Relaxed structures from a DFT study of Zn on Ru's site at the coherent twin boundary on (10-11) in Ru (P63/mmc)

They can include metastable forms and reference structures, such as a clean host or a free molecule. Learned potentials proposed many of the starting structures, and made any amorphous part.

A guest at one site (Ru251Zn), relaxed in r2SCAN:
252
Lattice="0 -9.7272 0 9.465 4.8636 0 0 0 37.0777" pbc="T T T"
Ru -0.001 -4.647 0.806
Ru 2.705 -4.647 0.806
Ru 5.408 -4.648 0.805
Ru 8.114 -4.647 0.806
Ru 1.352 0.216 0.806
Ru 4.056 0.217 0.806
Ru 6.761 0.215 0.805
Ru 0 -7.266 1.146
Ru 2.704 -7.266 1.146
Ru 1.352 -2.403 1.147
Ru 4.056 -2.404 1.149
Ru 6.76 -2.402 1.147
Ru 5.409 2.461 1.147
Ru 8.113 2.459 1.149
Ru 1.352 -5.775 2.851
Ru 4.057 -5.771 2.858
Ru 6.76 -5.772 2.855
Ru 0 -0.909 2.853
Ru 2.704 -0.909 2.853
Ru 5.409 -0.909 2.855
Ru 8.113 -0.908 2.858
Ru 1.352 -8.389 3.205
Ru 0 -3.531 3.198
Ru 2.704 -3.531 3.198
Ru 5.41 -3.527 3.199
Ru 8.112 -3.533 3.202
Ru 4.057 1.331 3.202
Ru 6.76 1.337 3.199
Ru 0.002 -6.911 4.922
Ru 2.702 -6.911 4.922
Ru 5.408 -6.912 4.921
Ru 1.352 -2.043 4.92
Ru 4.057 -2.038 4.921
Ru 6.761 -2.048 4.921
Ru 8.112 2.825 4.921
Ru 1.352 -4.655 5.25
Ru 6.76 -4.66 5.241
Ru 9.462 -4.662 5.24
Ru 2.707 0.202 5.24
Ru 5.41 0.204 5.241
Ru 4.042 -4.669 5.256
Ru 8.127 0.195 5.256
Ru 1.352 -8.061 6.942
Ru 0.002 -3.165 6.946
Ru 2.702 -3.165 6.946
Ru 5.411 -3.175 6.944
Ru 8.119 -3.168 6.94
Ru 4.05 1.695 6.94
Ru 6.759 1.688 6.944
Ru 5.409 -5.753 7.331
Ru 2.728 -5.738 7.301
Ru 1.352 -0.873 7.347
Ru 4.063 -0.896 7.321
Ru 6.76 -0.889 7.331
Ru 9.442 -0.875 7.301
Ru 8.107 3.967 7.321
Ru 0.031 -9.206 9.217
Zn 1.352 -6.895 9.217
Ru 4.047 -6.945 9.217
Ru 1.352 -4.269 9.217
Ru 4.058 -4.324 9.217
Ru 6.761 -4.32 9.217
Ru 2.719 -2.075 9.217
Ru 5.418 -2.074 9.217
Ru 8.122 -2.081 9.217
Ru 2.674 0.521 9.217
Ru 5.408 0.544 9.217
Ru 8.111 0.539 9.217
Ru 6.752 2.79 9.217
Ru 9.451 2.788 9.217
Ru 5.409 -5.753 11.102
Ru 2.728 -5.738 11.133
Ru 1.352 -0.873 11.086
Ru 4.063 -0.896 11.113
Ru 6.76 -0.889 11.102
Ru 9.442 -0.875 11.133
Ru 8.107 3.967 11.113
Ru 1.352 -8.061 11.491
Ru 0.002 -3.165 11.488
Ru 2.702 -3.165 11.488
Ru 5.411 -3.175 11.489
Ru 8.119 -3.168 11.493
Ru 4.05 1.695 11.493
Ru 6.759 1.688 11.489
Ru 1.352 -4.655 13.184
Ru 4.042 -4.669 13.178
Ru 6.76 -4.66 13.193
Ru 9.462 -4.662 13.194
Ru 2.707 0.202 13.194
Ru 5.41 0.204 13.193
Ru 8.127 0.195 13.178
Ru 0.002 -6.911 13.511
Ru 2.702 -6.911 13.511
Ru 5.408 -6.912 13.513
Ru 1.352 -2.043 13.514
Ru 4.057 -2.038 13.512
Ru 6.761 -2.048 13.513
Ru 8.112 2.825 13.512
Ru 1.352 -8.389 15.229
Ru 0 -3.531 15.235
Ru 2.704 -3.531 15.235
Ru 5.41 -3.527 15.235
Ru 8.112 -3.533 15.232
Ru 4.057 1.331 15.232
Ru 6.76 1.337 15.235
Ru 1.352 -5.775 15.582
Ru 4.057 -5.771 15.575
Ru 6.76 -5.772 15.578
Ru 0 -0.909 15.581
Ru 2.704 -0.909 15.581
Ru 5.409 -0.909 15.578
Ru 8.113 -0.908 15.575
Ru 0 -7.266 17.288
Ru 2.704 -7.266 17.288
Ru 1.352 -2.403 17.286
Ru 4.056 -2.404 17.284
Ru 6.76 -2.402 17.287
Ru 5.409 2.461 17.287
Ru 8.113 2.459 17.284
Ru -0.001 -4.647 17.628
Ru 2.705 -4.647 17.628
Ru 5.408 -4.648 17.628
Ru 8.114 -4.647 17.628
Ru 1.352 0.216 17.627
Ru 4.056 0.217 17.628
Ru 6.761 0.215 17.628
Ru 1.352 -6.138 19.341
Ru 4.057 -6.138 19.34
Ru 6.761 -6.137 19.342
Ru 0.001 -1.275 19.342
Ru 2.704 -1.275 19.342
Ru 5.409 -1.274 19.342
Ru 8.112 -1.274 19.34
Ru -0.001 -8.383 19.683
Ru 1.352 -3.519 19.682
Ru 4.056 -3.519 19.682
Ru 6.76 -3.518 19.683
Ru 2.705 1.344 19.683
Ru 5.409 1.346 19.683
Ru 8.113 1.345 19.682
Ru 0 -5.012 21.391
Ru 2.704 -5.012 21.391
Ru 5.408 -5.013 21.39
Ru 8.112 -5.013 21.389
Ru 1.352 -0.15 21.39
Ru 4.057 -0.15 21.389
Ru 6.761 -0.15 21.39
Ru 1.352 -7.255 21.737
Ru 4.056 -7.256 21.736
Ru 0 -2.392 21.737
Ru 2.705 -2.392 21.737
Ru 5.409 -2.392 21.737
Ru 8.113 -2.392 21.736
Ru 6.761 2.471 21.737
Ru 0 -8.741 23.458
Ru 1.352 -3.878 23.457
Ru 4.057 -3.878 23.458
Ru 6.761 -3.878 23.458
Ru 2.704 0.986 23.458
Ru 5.408 0.986 23.458
Ru 8.113 0.986 23.458
Ru 0 -6.124 23.779
Ru 2.704 -6.124 23.779
Ru 5.409 -6.124 23.778
Ru 1.352 -1.261 23.778
Ru 4.056 -1.26 23.778
Ru 6.76 -1.261 23.778
Ru 8.113 3.603 23.778
Ru 1.352 -7.614 25.478
Ru 4.057 -7.614 25.478
Ru 0 -2.75 25.479
Ru 2.704 -2.75 25.479
Ru 5.408 -2.75 25.478
Ru 8.113 -2.751 25.478
Ru 6.761 2.113 25.478
Ru 1.352 -5.036 25.868
Ru 4.056 -5.036 25.869
Ru 6.76 -5.036 25.868
Ru 0 -0.172 25.869
Ru 2.704 -0.172 25.869
Ru 5.409 -0.172 25.868
Ru 8.113 -0.172 25.869
Ru 1.352 -8.706 27.756
Ru 0 -6.465 27.756
Ru 2.704 -6.465 27.756
Ru 5.408 -6.465 27.756
Ru 0 -3.842 27.756
Ru 2.704 -3.842 27.756
Ru 5.409 -3.842 27.756
Ru 8.113 -3.842 27.756
Ru 1.352 -1.602 27.756
Ru 4.056 -1.602 27.756
Ru 6.761 -1.602 27.756
Ru 4.056 1.022 27.756
Ru 6.76 1.022 27.756
Ru 8.113 3.262 27.756
Ru 1.352 -5.036 29.643
Ru 4.056 -5.036 29.642
Ru 6.76 -5.036 29.643
Ru 0 -0.172 29.642
Ru 2.704 -0.172 29.642
Ru 5.409 -0.172 29.643
Ru 8.113 -0.172 29.642
Ru 1.352 -7.614 30.033
Ru 4.057 -7.614 30.033
Ru 0 -2.75 30.032
Ru 2.704 -2.75 30.032
Ru 5.408 -2.75 30.033
Ru 8.113 -2.751 30.033
Ru 6.761 2.113 30.033
Ru 0 -6.124 31.733
Ru 2.704 -6.124 31.733
Ru 5.409 -6.124 31.733
Ru 1.352 -1.261 31.733
Ru 4.056 -1.26 31.733
Ru 6.76 -1.261 31.733
Ru 8.113 3.603 31.733
Ru 0 -8.741 32.053
Ru 1.352 -3.878 32.054
Ru 4.057 -3.878 32.053
Ru 6.761 -3.878 32.053
Ru 2.704 0.986 32.053
Ru 5.408 0.986 32.053
Ru 8.113 0.986 32.053
Ru 1.352 -7.255 33.775
Ru 4.056 -7.256 33.775
Ru 0 -2.392 33.774
Ru 2.705 -2.392 33.774
Ru 5.409 -2.392 33.774
Ru 8.113 -2.392 33.775
Ru 6.761 2.471 33.774
Ru 0 -5.012 34.12
Ru 2.704 -5.012 34.12
Ru 5.408 -5.013 34.121
Ru 8.112 -5.013 34.122
Ru 1.352 -0.15 34.121
Ru 4.057 -0.15 34.122
Ru 6.761 -0.15 34.121
Ru -0.001 -8.383 35.828
Ru 1.352 -3.519 35.83
Ru 4.056 -3.519 35.829
Ru 6.76 -3.518 35.828
Ru 2.705 1.344 35.828
Ru 5.409 1.346 35.828
Ru 8.113 1.345 35.829
Ru 1.352 -6.138 36.17
Ru 4.057 -6.138 36.171
Ru 6.761 -6.137 36.169
Ru 0.001 -1.275 36.169
Ru 2.704 -1.275 36.169
Ru 5.409 -1.274 36.169
Ru 8.112 -1.274 36.171

A guest at one site (Ru251Zn), relaxed in r2SCAN:
252
Lattice="0 -9.7272 0 9.465 4.8636 0 0 0 37.0777" pbc="T T T"
Ru 0 -4.648 0.801
Ru 2.704 -4.647 0.803
Ru 5.408 -4.648 0.801
Ru 8.112 -4.647 0.8
Ru 1.352 0.217 0.8
Ru 4.057 0.217 0.8
Ru 6.761 0.216 0.8
Ru 0 -7.266 1.142
Ru 2.704 -7.264 1.143
Ru 1.352 -2.404 1.141
Ru 4.056 -2.404 1.141
Ru 6.761 -2.403 1.141
Ru 5.409 2.461 1.142
Ru 8.112 2.46 1.141
Ru 1.35 -5.775 2.845
Ru 4.059 -5.775 2.845
Ru 6.761 -5.773 2.848
Ru -0.001 -0.91 2.849
Ru 5.409 -0.91 2.849
Ru 8.112 -0.909 2.848
Ru 2.704 -0.901 2.852
Ru 1.35 -8.397 3.192
Ru -0.001 -3.533 3.193
Ru 2.704 -3.522 3.201
Ru 5.409 -3.533 3.193
Ru 8.114 -3.529 3.197
Ru 4.058 1.33 3.192
Ru 6.759 1.335 3.197
Ru 0.006 -6.913 4.928
Ru 2.704 -6.9 4.913
Ru 5.403 -6.913 4.928
Ru 1.347 -2.044 4.909
Ru 4.062 -2.044 4.909
Ru 6.76 -2.044 4.913
Ru 8.114 2.82 4.913
Ru 1.351 -4.659 5.232
Ru 4.057 -4.659 5.232
Ru 6.76 -4.661 5.238
Ru 9.46 -4.662 5.232
Ru 2.704 0.203 5.237
Ru 5.414 0.201 5.232
Ru 8.113 0.203 5.238
Ru 1.347 -8.028 6.92
Ru -0.001 -3.174 6.937
Ru 2.704 -3.166 6.936
Ru 5.409 -3.174 6.937
Ru 8.117 -3.17 6.945
Ru 4.061 1.699 6.92
Ru 6.756 1.694 6.945
Ru 2.704 -5.752 7.319
Ru 0 -5.74 7.336
Ru 5.408 -5.74 7.336
Ru 1.352 -0.918 7.296
Ru 4.057 -0.918 7.296
Ru 6.759 -0.883 7.326
Ru 8.115 3.98 7.326
Ru 1.371 -6.924 9.217
Ru 4.037 -6.924 9.217
Ru 1.35 -4.309 9.217
Ru 4.059 -4.309 9.217
Ru 6.781 -4.309 9.217
Ru 9.444 -4.31 9.217
Ru 0.002 -2.069 9.217
Ru 2.704 -2.083 9.217
Ru 5.407 -2.069 9.217
Ru 8.112 -2.065 9.217
Zn 2.704 0.546 9.217
Ru 5.429 0.553 9.217
Ru 8.093 0.555 9.217
Ru 6.762 2.798 9.217
Ru 2.704 -5.752 11.114
Ru 0 -5.74 11.098
Ru 5.408 -5.74 11.098
Ru 1.352 -0.918 11.137
Ru 4.057 -0.918 11.137
Ru 6.759 -0.883 11.108
Ru 8.115 3.98 11.108
Ru 1.347 -8.028 11.514
Ru -0.001 -3.174 11.496
Ru 2.704 -3.166 11.498
Ru 5.409 -3.174 11.496
Ru 8.117 -3.17 11.489
Ru 4.061 1.699 11.514
Ru 6.756 1.694 11.489
Ru 1.351 -4.659 13.201
Ru 4.057 -4.659 13.201
Ru 6.76 -4.661 13.195
Ru 9.46 -4.662 13.202
Ru 2.704 0.203 13.196
Ru 5.414 0.201 13.202
Ru 8.113 0.203 13.195
Ru 0.006 -6.913 13.505
Ru 2.704 -6.9 13.52
Ru 5.403 -6.913 13.505
Ru 1.347 -2.044 13.524
Ru 4.062 -2.044 13.524
Ru 6.76 -2.044 13.52
Ru 8.114 2.82 13.52
Ru 1.35 -8.397 15.242
Ru -0.001 -3.533 15.24
Ru 2.704 -3.522 15.233
Ru 5.409 -3.533 15.24
Ru 8.114 -3.529 15.236
Ru 4.058 1.33 15.242
Ru 6.759 1.335 15.236
Ru 1.35 -5.775 15.589
Ru 4.059 -5.775 15.589
Ru 6.761 -5.773 15.585
Ru -0.001 -0.91 15.585
Ru 2.704 -0.901 15.581
Ru 5.409 -0.91 15.585
Ru 8.112 -0.909 15.585
Ru 0 -7.266 17.292
Ru 2.704 -7.264 17.29
Ru 1.352 -2.404 17.292
Ru 4.056 -2.404 17.292
Ru 6.761 -2.403 17.292
Ru 5.409 2.461 17.292
Ru 8.112 2.46 17.292
Ru 0 -4.648 17.632
Ru 2.704 -4.647 17.63
Ru 5.408 -4.648 17.632
Ru 8.112 -4.647 17.634
Ru 1.352 0.217 17.634
Ru 4.057 0.217 17.634
Ru 6.761 0.216 17.634
Ru 1.352 -6.138 19.346
Ru 4.057 -6.138 19.346
Ru 6.761 -6.137 19.346
Ru 0 -1.275 19.346
Ru 2.704 -1.273 19.345
Ru 5.408 -1.275 19.346
Ru 8.113 -1.274 19.346
Ru 0 -8.382 19.685
Ru 1.352 -3.519 19.687
Ru 4.056 -3.519 19.687
Ru 6.761 -3.519 19.687
Ru 2.704 1.345 19.686
Ru 5.409 1.345 19.685
Ru 8.113 1.345 19.687
Ru 0 -5.014 21.393
Ru 2.704 -5.012 21.393
Ru 5.408 -5.014 21.393
Ru 8.113 -5.014 21.393
Ru 1.352 -0.151 21.393
Ru 4.057 -0.151 21.393
Ru 6.76 -0.15 21.393
Ru 1.353 -7.256 21.74
Ru 4.055 -7.256 21.74
Ru 0 -2.392 21.739
Ru 2.704 -2.392 21.739
Ru 5.409 -2.392 21.739
Ru 8.113 -2.392 21.74
Ru 6.761 2.471 21.74
Ru 0 -8.742 23.46
Ru 1.352 -3.878 23.46
Ru 4.056 -3.878 23.46
Ru 6.761 -3.878 23.46
Ru 2.704 0.986 23.461
Ru 5.408 0.985 23.46
Ru 8.113 0.985 23.46
Ru 0 -6.125 23.78
Ru 2.704 -6.125 23.78
Ru 5.409 -6.125 23.78
Ru 1.352 -1.261 23.781
Ru 4.056 -1.261 23.781
Ru 6.761 -1.261 23.781
Ru 8.113 3.603 23.781
Ru 1.352 -7.614 25.479
Ru 4.057 -7.614 25.479
Ru 0 -2.751 25.479
Ru 2.704 -2.751 25.48
Ru 5.408 -2.751 25.479
Ru 8.113 -2.751 25.479
Ru 6.761 2.113 25.479
Ru 1.352 -5.036 25.869
Ru 4.057 -5.036 25.869
Ru 6.761 -5.037 25.87
Ru 0 -0.173 25.869
Ru 2.704 -0.173 25.87
Ru 5.409 -0.173 25.869
Ru 8.113 -0.173 25.87
Ru 1.352 -8.706 27.756
Ru 0 -6.466 27.756
Ru 2.704 -6.466 27.756
Ru 5.408 -6.466 27.756
Ru 0 -3.842 27.756
Ru 2.704 -3.843 27.756
Ru 5.409 -3.842 27.756
Ru 8.113 -3.843 27.756
Ru 1.353 -1.602 27.756
Ru 4.056 -1.602 27.756
Ru 6.761 -1.603 27.756
Ru 4.057 1.021 27.756
Ru 6.76 1.021 27.756
Ru 8.112 3.261 27.756
Ru 1.352 -5.036 29.642
Ru 4.057 -5.036 29.642
Ru 6.761 -5.037 29.641
Ru 0 -0.173 29.642
Ru 2.704 -0.173 29.642
Ru 5.409 -0.173 29.642
Ru 8.113 -0.173 29.641
Ru 1.352 -7.614 30.032
Ru 4.057 -7.614 30.032
Ru 0 -2.751 30.032
Ru 2.704 -2.751 30.031
Ru 5.408 -2.751 30.032
Ru 8.113 -2.751 30.032
Ru 6.761 2.113 30.032
Ru 0 -6.125 31.731
Ru 2.704 -6.125 31.731
Ru 5.409 -6.125 31.731
Ru 1.352 -1.261 31.73
Ru 4.056 -1.261 31.73
Ru 6.761 -1.261 31.73
Ru 8.113 3.603 31.73
Ru 0 -8.742 32.051
Ru 1.352 -3.878 32.051
Ru 4.056 -3.878 32.051
Ru 6.761 -3.878 32.051
Ru 2.704 0.986 32.051
Ru 5.408 0.985 32.051
Ru 8.113 0.985 32.051
Ru 1.353 -7.256 33.771
Ru 4.055 -7.256 33.771
Ru 0 -2.392 33.772
Ru 2.704 -2.392 33.772
Ru 5.409 -2.392 33.772
Ru 8.113 -2.392 33.771
Ru 6.761 2.471 33.771
Ru 0 -5.014 34.118
Ru 2.704 -5.012 34.118
Ru 5.408 -5.014 34.118
Ru 8.113 -5.014 34.118
Ru 1.352 -0.151 34.118
Ru 4.057 -0.151 34.118
Ru 6.76 -0.15 34.118
Ru 0 -8.382 35.826
Ru 1.352 -3.519 35.824
Ru 4.056 -3.519 35.824
Ru 6.761 -3.519 35.824
Ru 2.704 1.345 35.825
Ru 5.409 1.345 35.826
Ru 8.113 1.345 35.824
Ru 1.352 -6.138 36.165
Ru 4.057 -6.138 36.165
Ru 6.761 -6.137 36.165
Ru 0 -1.275 36.165
Ru 2.704 -1.273 36.166
Ru 5.408 -1.275 36.165
Ru 8.113 -1.274 36.165

A guest at one site (Ru251Zn), relaxed in r2SCAN:
252
Lattice="0 -9.7272 0 9.465 4.8636 0 0 0 37.0777" pbc="T T T"
Ru 2.704 -4.651 0.802
Ru 8.112 -4.65 0.805
Ru 0 -4.65 0.807
Ru 5.409 -4.65 0.807
Ru 1.352 0.212 0.802
Ru 4.056 0.212 0.802
Ru 6.761 0.213 0.805
Ru 2.704 -7.264 1.148
Ru 1.352 -2.409 1.143
Ru 4.057 -2.409 1.143
Ru 6.76 -2.404 1.145
Ru 9.463 -2.407 1.146
Ru 5.41 2.457 1.146
Ru 8.114 2.46 1.145
Ru 1.352 -5.78 2.848
Ru 4.057 -5.78 2.848
Ru 2.704 -0.909 2.85
Ru 6.762 -5.774 2.851
Ru 0 -0.907 2.857
Ru 5.409 -0.907 2.857
Ru 8.111 -0.91 2.851
Ru 1.348 -8.4 3.195
Ru 0.011 -3.541 3.208
Ru 2.704 -3.525 3.206
Ru 5.397 -3.541 3.208
Ru 8.115 -3.529 3.199
Ru 4.061 1.327 3.195
Ru 6.759 1.335 3.199
Ru 0.002 -6.908 4.927
Ru 2.704 -6.936 4.91
Ru 5.407 -6.908 4.927
Ru 1.353 -2.043 4.922
Ru 4.056 -2.043 4.922
Ru 6.762 -2.046 4.919
Ru 8.111 2.818 4.919
Ru 1.341 -4.659 5.23
Ru 4.068 -4.659 5.23
Ru 6.76 -4.662 5.239
Ru 9.462 -4.665 5.242
Ru 2.704 0.206 5.244
Ru 5.412 0.198 5.242
Ru 8.113 0.201 5.239
Ru 1.355 -8.051 6.926
Ru 0 -3.172 6.938
Ru 5.409 -3.172 6.938
Ru 8.109 -3.17 6.942
Ru 4.053 1.676 6.926
Ru 6.765 1.694 6.942
Ru 2.704 -3.116 6.959
Zn 2.704 -5.687 7.304
Ru 5.427 -5.741 7.331
Ru 1.348 -0.881 7.331
Ru 4.06 -0.881 7.331
Ru 6.777 -0.882 7.33
Ru 9.447 -0.877 7.331
Ru 8.096 3.981 7.33
Ru 0.002 -9.18 9.218
Ru 1.381 -6.937 9.201
Ru 4.028 -6.937 9.201
Ru 6.756 -4.32 9.225
Ru 2.704 -2.072 9.225
Ru 5.42 -2.063 9.216
Ru 8.114 -2.08 9.219
Ru 2.704 0.549 9.238
Ru 5.406 0.548 9.218
Ru 8.117 0.544 9.225
Ru 6.76 2.783 9.219
Ru 9.453 2.8 9.216
Ru 1.346 -4.283 9.275
Ru 4.062 -4.283 9.275
Ru 0.004 -5.759 11.101
Ru 5.405 -5.759 11.101
Ru 2.704 -5.734 11.096
Ru 1.345 -0.884 11.105
Ru 4.064 -0.884 11.105
Ru 6.756 -0.885 11.108
Ru 8.117 3.979 11.108
Ru 1.35 -8.032 11.482
Ru 0.004 -3.181 11.479
Ru 2.704 -3.165 11.497
Ru 5.404 -3.181 11.479
Ru 8.113 -3.167 11.496
Ru 4.059 1.695 11.482
Ru 6.76 1.697 11.496
Ru 0 -9.525 13.194
Ru 1.351 -4.662 13.197
Ru 4.058 -4.662 13.197
Ru 6.757 -4.658 13.191
Ru 2.704 0.216 13.184
Ru 5.409 0.202 13.194
Ru 8.116 0.205 13.191
Ru 0 -6.908 13.512
Ru 2.704 -6.904 13.509
Ru 5.409 -6.908 13.512
Ru 1.351 -2.041 13.518
Ru 4.058 -2.041 13.518
Ru 6.761 -2.041 13.516
Ru 8.113 2.823 13.516
Ru 1.352 -8.391 15.233
Ru 0.001 -3.529 15.234
Ru 2.704 -3.528 15.234
Ru 5.408 -3.529 15.234
Ru 8.112 -3.53 15.234
Ru 4.057 1.336 15.233
Ru 6.762 1.334 15.234
Ru 1.353 -5.771 15.582
Ru 4.056 -5.771 15.582
Ru 6.76 -5.771 15.58
Ru 0.001 -0.907 15.579
Ru 2.704 -0.907 15.576
Ru 5.408 -0.907 15.579
Ru 8.113 -0.907 15.58
Ru 0 -7.267 17.288
Ru 2.704 -7.265 17.287
Ru 1.352 -2.403 17.287
Ru 4.056 -2.403 17.287
Ru 6.761 -2.402 17.288
Ru 5.408 2.46 17.288
Ru 8.113 2.462 17.288
Ru -0.001 -4.647 17.628
Ru 2.704 -4.648 17.629
Ru 5.409 -4.647 17.628
Ru 8.112 -4.647 17.629
Ru 1.353 0.217 17.629
Ru 4.056 0.217 17.629
Ru 6.761 0.217 17.629
Ru 1.352 -6.138 19.342
Ru 4.057 -6.138 19.342
Ru 6.761 -6.137 19.343
Ru 0 -1.274 19.342
Ru 2.704 -1.273 19.342
Ru 5.409 -1.274 19.342
Ru 8.113 -1.274 19.343
Ru 0 -8.382 19.683
Ru 1.353 -3.518 19.684
Ru 4.056 -3.518 19.684
Ru 6.761 -3.518 19.684
Ru 2.704 1.345 19.683
Ru 5.409 1.345 19.683
Ru 8.113 1.345 19.684
Ru 0 -5.014 21.39
Ru 2.704 -5.014 21.391
Ru 5.408 -5.014 21.39
Ru 8.113 -5.013 21.391
Ru 1.352 -0.15 21.39
Ru 4.056 -0.15 21.39
Ru 6.761 -0.15 21.391
Ru 1.352 -7.256 21.737
Ru 4.056 -7.256 21.737
Ru 0 -2.392 21.737
Ru 2.704 -2.393 21.736
Ru 5.409 -2.392 21.737
Ru 8.113 -2.392 21.738
Ru 6.76 2.471 21.738
Ru 0 -8.742 23.458
Ru 1.352 -3.878 23.458
Ru 4.056 -3.878 23.458
Ru 6.761 -3.878 23.458
Ru 2.704 0.985 23.458
Ru 5.408 0.985 23.458
Ru 8.113 0.985 23.458
Ru 0 -6.125 23.778
Ru 2.704 -6.125 23.779
Ru 5.409 -6.125 23.778
Ru 1.352 -1.261 23.779
Ru 4.056 -1.261 23.779
Ru 6.76 -1.261 23.779
Ru 8.113 3.602 23.779
Ru 1.352 -7.615 25.478
Ru 4.056 -7.615 25.478
Ru 0 -2.752 25.478
Ru 2.704 -2.752 25.478
Ru 5.408 -2.752 25.478
Ru 8.113 -2.751 25.478
Ru 6.761 2.112 25.478
Ru 1.352 -5.037 25.868
Ru 4.056 -5.037 25.868
Ru 6.76 -5.037 25.869
Ru 0 -0.174 25.869
Ru 2.704 -0.174 25.869
Ru 5.409 -0.174 25.869
Ru 8.113 -0.173 25.869
Ru 1.352 -8.707 27.755
Ru 0 -6.467 27.755
Ru 2.704 -6.467 27.755
Ru 5.408 -6.467 27.755
Ru 0 -3.843 27.755
Ru 2.704 -3.843 27.756
Ru 5.408 -3.843 27.755
Ru 8.113 -3.843 27.755
Ru 1.352 -1.603 27.755
Ru 4.057 -1.603 27.755
Ru 6.761 -1.603 27.755
Ru 4.057 1.02 27.755
Ru 6.761 1.02 27.755
Ru 8.113 3.261 27.755
Ru 1.352 -5.038 29.642
Ru 4.056 -5.038 29.642
Ru 6.76 -5.038 29.642
Ru 0 -0.174 29.642
Ru 2.704 -0.174 29.642
Ru 5.409 -0.174 29.642
Ru 8.113 -0.174 29.642
Ru 1.352 -7.615 30.032
Ru 4.056 -7.615 30.032
Ru 0 -2.752 30.033
Ru 2.704 -2.754 30.033
Ru 5.409 -2.752 30.033
Ru 8.113 -2.753 30.033
Ru 6.761 2.111 30.033
Ru 0 -6.126 31.732
Ru 2.704 -6.127 31.732
Ru 5.408 -6.126 31.732
Ru 1.352 -1.262 31.731
Ru 4.057 -1.262 31.731
Ru 6.761 -1.263 31.732
Ru 8.113 3.601 31.732
Ru 0 -8.743 32.053
Ru 1.353 -3.879 32.052
Ru 4.056 -3.879 32.052
Ru 6.761 -3.88 32.052
Ru 2.704 0.983 32.052
Ru 5.409 0.984 32.053
Ru 8.113 0.984 32.052
Ru 1.352 -7.258 33.773
Ru 4.057 -7.258 33.773
Ru 0 -2.394 33.774
Ru 2.704 -2.394 33.774
Ru 5.409 -2.394 33.774
Ru 8.113 -2.394 33.773
Ru 6.761 2.47 33.773
Ru -0.001 -5.016 34.121
Ru 2.704 -5.015 34.12
Ru 5.409 -5.016 34.121
Ru 8.113 -5.016 34.119
Ru 1.352 -0.153 34.119
Ru 4.056 -0.153 34.119
Ru 6.761 -0.152 34.119
Ru 0 -8.384 35.828
Ru 1.351 -3.522 35.827
Ru 4.057 -3.522 35.827
Ru 6.761 -3.521 35.827
Ru 2.704 1.341 35.828
Ru 5.408 1.343 35.828
Ru 8.112 1.342 35.827
Ru 1.352 -6.141 36.168
Ru 4.057 -6.141 36.168
Ru 6.761 -6.14 36.168
Ru 0 -1.278 36.17
Ru 2.704 -1.278 36.168
Ru 5.408 -1.278 36.17
Ru 8.112 -1.276 36.168
